Relaxed structures from a DFT study of these cases:
- solid Ru(C6H4N)(C5H5) (C6H4N has SMILES [N-]=C=C1C=CC=C1); molecular crystal, 4 formula units per primitive cell, hypothetical packing copied from the Fe analogue
- gaseous Ru(C6H4N)(C5H5) (C6H4N has SMILES [N-]=C=C1C=CC=C1); 4 formula units per primitive cell, hypothetical packing copied from the Fe analogue

They can include metastable forms, forms that only their symmetry keeps from distorting, and reference structures, such as a clean host or a free molecule. Many lattices were held, and may come from another functional.

The crystal (Ru(C6H4N)(C5H5)), relaxed in rev-vdW-DF2 with the lattice free:
{"group": "P2_12_12_1", "cell": {"a": 7.806, "b": 10.621, "c": 10.661}, "sites": [["C", "4a", 0.0028, 0.5635, 0.2846], ["C", "4a", 0.0154, 0.3218, 0.7364], ["C", "4a", 0.0277, 0.3447, 0.8685], ["C", "4a", 0.0644, 0.0035, 0.1051], ["C", "4a", 0.0876, 0.0143, 0.322], ["C", "4a", 0.0935, 0.7654, 0.5679], ["C", "4a", 0.1146, 0.7258, 0.7811], ["C", "4a", 0.1668, 0.6731, 0.8967], ["C", "4a", 0.1831, 0.6919, 0.6592], ["C", "4a", 0.1961, 0.9176, 0.1438], ["C", "4a", 0.2105, 0.9245, 0.2779], ["H", "4a", 0.0219, 0.0189, 0.0091], ["H", "4a", 0.0661, 0.0413, 0.4192], ["H", "4a", 0.0931, 0.3632, 0.6622], ["H", "4a", 0.1046, 0.6335, 0.2806], ["H", "4a", 0.1126, 0.7615, 0.467], ["H", "4a", 0.1136, 0.412, 0.913], ["H", "4a", 0.1996, 0.1279, 0.8358], ["H", "4a", 0.2194, 0.3795, 0.1424], ["H", "4a", 0.2299, 0.1434, 0.5823], ["N", "4a", 0.209, 0.6268, 0.9913], ["Ru", "4a", 0.2306, 0.8911, 0.6975]]}

A free molecule (11 C, 9 H, 1 N and 1 Ru atoms), relaxed in rev-vdW-DF2:
22
pbc="F F F"
H -1.241 -0.191 -2.671
H -2.265 -1.944 -0.868
H -1.004 2.219 -1.454
H -2.678 -0.607 1.456
H -1.91 1.97 1.089
H 1.114 -2.803 0.228
H 0.701 -1.468 2.55
H 2.124 -1.048 -1.587
H 1.453 1.119 2.182
N 2.865 2.624 -0.999
C 2.442 1.65 -0.515
C -1.511 0.033 -1.642
C -2.051 -0.893 -0.689
C -1.395 1.311 -1.001
C -2.269 -0.186 0.541
C -1.865 1.177 0.347
C 1.305 -1.746 0.399
C 1.086 -1.04 1.628
C 1.828 -0.828 -0.565
C 1.471 0.325 1.44
C 1.943 0.463 0.08
Ru -0.142 -0.136 0.053

A free molecule (11 C, 9 H, 1 N and 1 Ru atoms), relaxed in rev-vdW-DF2:
22
pbc="F F F"
H -1.657 2.445 0.725
H -1.654 1.851 -1.921
H -1.946 0.125 2.104
H -1.951 -0.832 -2.18
H -2.128 -1.899 0.31
H 2.032 2.159 -0.595
H 1.85 0.136 -2.388
H 1.818 1.099 1.899
H 1.524 -2.185 -1.012
N 1.379 -2.568 2.758
C 1.472 -1.801 1.883
C -1.756 1.452 0.293
C -1.753 1.138 -1.106
C -1.909 0.227 1.022
C -1.911 -0.281 -1.243
C -2.006 -0.845 0.071
C 1.889 1.108 -0.358
C 1.792 0.037 -1.307
C 1.767 0.56 0.957
C 1.611 -1.187 -0.591
C 1.604 -0.871 0.82
Ru -0.065 0.131 -0.141
